Relaxed crystal structures

Rb2NaRuBr6 (P-3m1), relaxed in r2SCAN:
{"group": "P-3m1", "cell": {"a": 7.447, "c": 6.958}, "sites": [["Rb", "2d", "1/3", "2/3", 0.3143], ["Na", "1a", 0, 0, 0], ["Ru", "1b", 0, 0, 0.5], ["Br", "6i", 0.1605, 0.8395, 0.7111]]}

RbCaBr3 (Pnma), relaxed in r2SCAN:
{"group": "Pnma", "cell": {"a": 8.073, "b": 11.206, "c": 7.769}, "sites": [["Rb", "4c", 0.065, 0.25, 0.9802], ["Ca", "4b", 0, 0, 0.5], ["Br", "4c", 0.485, 0.25, 0.0817], ["Br", "8d", 0.2978, 0.0417, 0.699]]}

RbBr3 (Pnma), relaxed in r2SCAN:
{"group": "Pnma", "cell": {"a": 9.944, "b": 6.311, "c": 9.195}, "sites": [["Rb", "4c", 0.8217, 0.25, 0.4655], ["Br", "4c", 0.1672, 0.25, 0.369], ["Br", "4c", 0.372, 0.25, 0.5548], ["Br", "4c", 0.5617, 0.25, 0.7331]]}

RbLi2Br3 (Cmc21), relaxed in r2SCAN:
{"group": "Cmc2_1", "cell": {"a": 13.52, "b": 7.839, "c": 7.095}, "sites": [["Rb", "4a", 0, 0.7044, 0.26], ["Li", "8b", 0.1786, 0.1629, 0.2791], ["Br", "8b", 0.2185, 0.1148, 0.6199], ["Br", "4a", 0, 0.2554, 0.2528]]}

RbLi3Br4 (I-42m), relaxed in r2SCAN:
{"group": "I-42m", "cell": {"a": 7.034, "c": 9.154}, "sites": [["Rb", "2a", 0, 0, 0], ["Li", "2b", 0, 0, 0.5], ["Li", "4d", 0, 0.5, 0.25], ["Br", "8i", 0.2983, 0.2983, 0.1657]]}

RbKSrBr4 (Imma), relaxed in r2SCAN:
{"group": "Imma", "cell": {"a": 9.382, "b": 9.243, "c": 14.304}, "sites": [["Rb", "4e", 0, 0.25, 0.3666], ["Sr", "4a", 0, 0, 0], ["K", "4d", 0.25, 0.25, 0.75], ["Br", "8h", 0, 0.9889, 0.2113], ["Br", "8i", 0.2189, 0.25, 0.9877]]}

RbKCaBr4 (Imma), relaxed in r2SCAN:
{"group": "Imma", "cell": {"a": 9.012, "b": 8.77, "c": 14.559}, "sites": [["Rb", "4e", 0, 0.25, 0.365], ["Ca", "4a", 0, 0, 0], ["K", "4d", 0.25, 0.25, 0.75], ["Br", "8h", 0, 1.0024, 0.1972], ["Br", "8i", 0.2187, 0.25, 0.9851]]}

RbNaSrBr4 (Imma), relaxed in r2SCAN:
{"group": "Imma", "cell": {"a": 9.135, "b": 9.344, "c": 13.361}, "sites": [["Rb", "4e", 0, 0.25, 0.3609], ["Sr", "4a", 0, 0, 0], ["Na", "4d", 0.25, 0.25, 0.75], ["Br", "8h", 0, 0.9609, 0.2258], ["Br", "8i", 0.2194, 0.25, 0.9865]]}

RbKPbBr4 (Imma), relaxed in r2SCAN:
{"group": "Imma", "cell": {"a": 9.18, "b": 9.054, "c": 14.649}, "sites": [["Rb", "4e", 0, 0.25, 0.3651], ["Pb", "4a", 0, 0, 0], ["K", "4d", 0.25, 0.25, 0.75], ["Br", "8h", 0, 0.996, 0.2055], ["Br", "8i", 0.2266, 0.25, 0.9826]]}

RbKZnBr4 (Cmcm), relaxed in r2SCAN:
{"group": "Cmcm", "cell": {"a": 7.757, "b": 12.742, "c": 10.673}, "sites": [["Rb", "4c", 0, 0.7006, 0.25], ["K", "4a", 0, 0, 0], ["Zn", "4c", 0, 0.3539, 0.25], ["Br", "8f", 0, 0.2461, 0.0664], ["Br", "8g", 0.2522, 0.4658, 0.25]]}

RbKCdBr4 (Cmcm), relaxed in r2SCAN:
{"group": "Cmcm", "cell": {"a": 8.096, "b": 13.181, "c": 10.721}, "sites": [["Rb", "4c", 0, 0.6913, 0.25], ["K", "4a", 0, 0, 0], ["Cd", "4c", 0, 0.3539, 0.25], ["Br", "8f", 0, 0.2393, 0.0538], ["Br", "8g", 0.2584, 0.4734, 0.25]]}

RbKHgBr4 (Cmcm), relaxed in r2SCAN:
{"group": "Cmcm", "cell": {"a": 8.084, "b": 13.226, "c": 10.791}, "sites": [["Rb", "4c", 0, 0.69, 0.25], ["K", "4a", 0, 0, 0], ["Hg", "4c", 0, 0.3528, 0.25], ["Br", "8f", 0, 0.2387, 0.0517], ["Br", "8g", 0.261, 0.4752, 0.25]]}

RbLi3Br4 (Pmn21), relaxed in PBE:
{"group": "Pmn2_1", "cell": {"a": 9.456, "b": 7.303, "c": 7.202}, "sites": [["Rb", "2a", 0, 0.7966, 0.97], ["Li", "4b", 0.2527, 0.332, -0.0348], ["Li", "2a", 0.5, 0.7984, -0.0228], ["Br", "4b", 0.3001, 0.635, 0.8083], ["Br", "2a", 0, 0.245, 0.8296], ["Br", "2a", 0.5, 0.1506, 0.9411]]}

RbLi4Br5 (P21), relaxed in PBE:
{"group": "P2_1", "cell": {"a": 7.529, "b": 7.087, "c": 11.702, "beta": 108.64}, "sites": [["Rb", "2a", 0.7117, 0.99, 0.7839], ["Li", "2a", 0.3391, 0.0029, -0.0052], ["Li", "2a", 0.5267, -0.0109, 0.387], ["Li", "2a", 0.9124, 0.0014, 0.219], ["Li", "2a", 0.1263, -0.0233, 0.58], ["Br", "2a", 0.1483, 0.8567, 0.7896], ["Br", "2a", 0.6593, 0.8524, 0.0471], ["Br", "2a", 0.3978, 0.8185, 0.532], ["Br", "2a", 0.2433, 0.9729, 0.1889], ["Br", "2a", 0.8496, 0.8452, 0.4057]]}

RbNaLi3Br5 (P21), relaxed in PBE:
{"group": "P2_1", "cell": {"a": 7.919, "b": 7.14, "c": 11.898, "beta": 110.42}, "sites": [["Rb", "2a", 0.7768, 0.99, 0.843], ["Li", "2a", 0.3382, -0.0014, 0.9865], ["Na", "2a", 0.5365, 1.01, 0.3779], ["Li", "2a", 0.9117, 0.0017, 0.2205], ["Li", "2a", 0.146, 0.9999, 0.5923], ["Br", "2a", 0.1482, 0.8503, 0.79], ["Br", "2a", 0.6401, 0.8394, 0.0659], ["Br", "2a", 0.4457, 0.908, 0.581], ["Br", "2a", 0.1997, 0.9743, 0.1569], ["Br", "2a", 0.8945, 0.8601, 0.4121]]}

RbNaLi3Br5 (P21), relaxed in PBE:
{"group": "P2_1", "cell": {"a": 7.533, "b": 7.285, "c": 12.179, "beta": 107.85}, "sites": [["Rb", "2a", 0.7064, 0.99, 0.7959], ["Li", "2a", 0.3419, -0.0015, 0.0047], ["Li", "2a", 0.5182, 0.9934, 0.3861], ["Li", "2a", 0.9052, 0.0066, 0.2021], ["Na", "2a", 0.1242, 0.9884, 0.5876], ["Br", "2a", 0.146, 0.8529, 0.8129], ["Br", "2a", 0.6562, 0.8396, 0.0447], ["Br", "2a", 0.4333, 0.8188, 0.5417], ["Br", "2a", 0.2464, 0.9663, 0.1925], ["Br", "2a", 0.8393, 0.8797, 0.3836]]}

RbNaLi3Br5 (P21), relaxed in r2SCAN:
{"group": "P2_1", "cell": {"a": 7.174, "b": 7.173, "c": 12.313, "beta": 107.05}, "sites": [["Rb", "2a", 0.6534, 0.99, 0.7847], ["Li", "2a", 0.3284, 0.9927, 0.002], ["Li", "2a", 0.5078, 0.9814, 0.3854], ["Li", "2a", 0.9006, 0.002, 0.1996], ["Na", "2a", 0.0849, 0.9718, 0.5804], ["Br", "2a", 0.1375, 0.8545, 0.8075], ["Br", "2a", 0.6563, 0.8357, 0.041], ["Br", "2a", 0.4058, 0.797, 0.5304], ["Br", "2a", 0.2505, 0.964, 0.1927], ["Br", "2a", 0.8265, 0.853, 0.3726]]}

RbLi4Br5 (I-4), relaxed in r2SCAN:
{"group": "I-4", "cell": {"a": 9.39, "c": 6.563}, "sites": [["Rb", "2a", 0, 0, 0], ["Li", "8g", 0.4077, 0.8152, 0.9889], ["Br", "8g", 0.2413, 0.8644, 0.6829], ["Br", "2d", 0, 0.5, 0.75]]}

RbNaLi3Br5 (P21), relaxed in r2SCAN:
{"group": "P2_1", "cell": {"a": 7.727, "b": 7.078, "c": 11.838, "beta": 109.8}, "sites": [["Rb", "2a", 0.6883, 0.99, 0.7719], ["Li", "2a", 0.3442, 0.0123, 0.9949], ["Li", "2a", 0.5265, 0.9814, 0.3957], ["Na", "2a", 0.9323, 0.9904, 0.2359], ["Li", "2a", 0.1201, 0.9638, 0.5828], ["Br", "2a", 0.1305, 0.888, 0.7906], ["Br", "2a", 0.6504, 0.8617, 0.0342], ["Br", "2a", 0.3724, 0.805, 0.5209], ["Br", "2a", 0.275, 0.9766, 0.1922], ["Br", "2a", 0.8341, 0.8201, 0.4282]]}
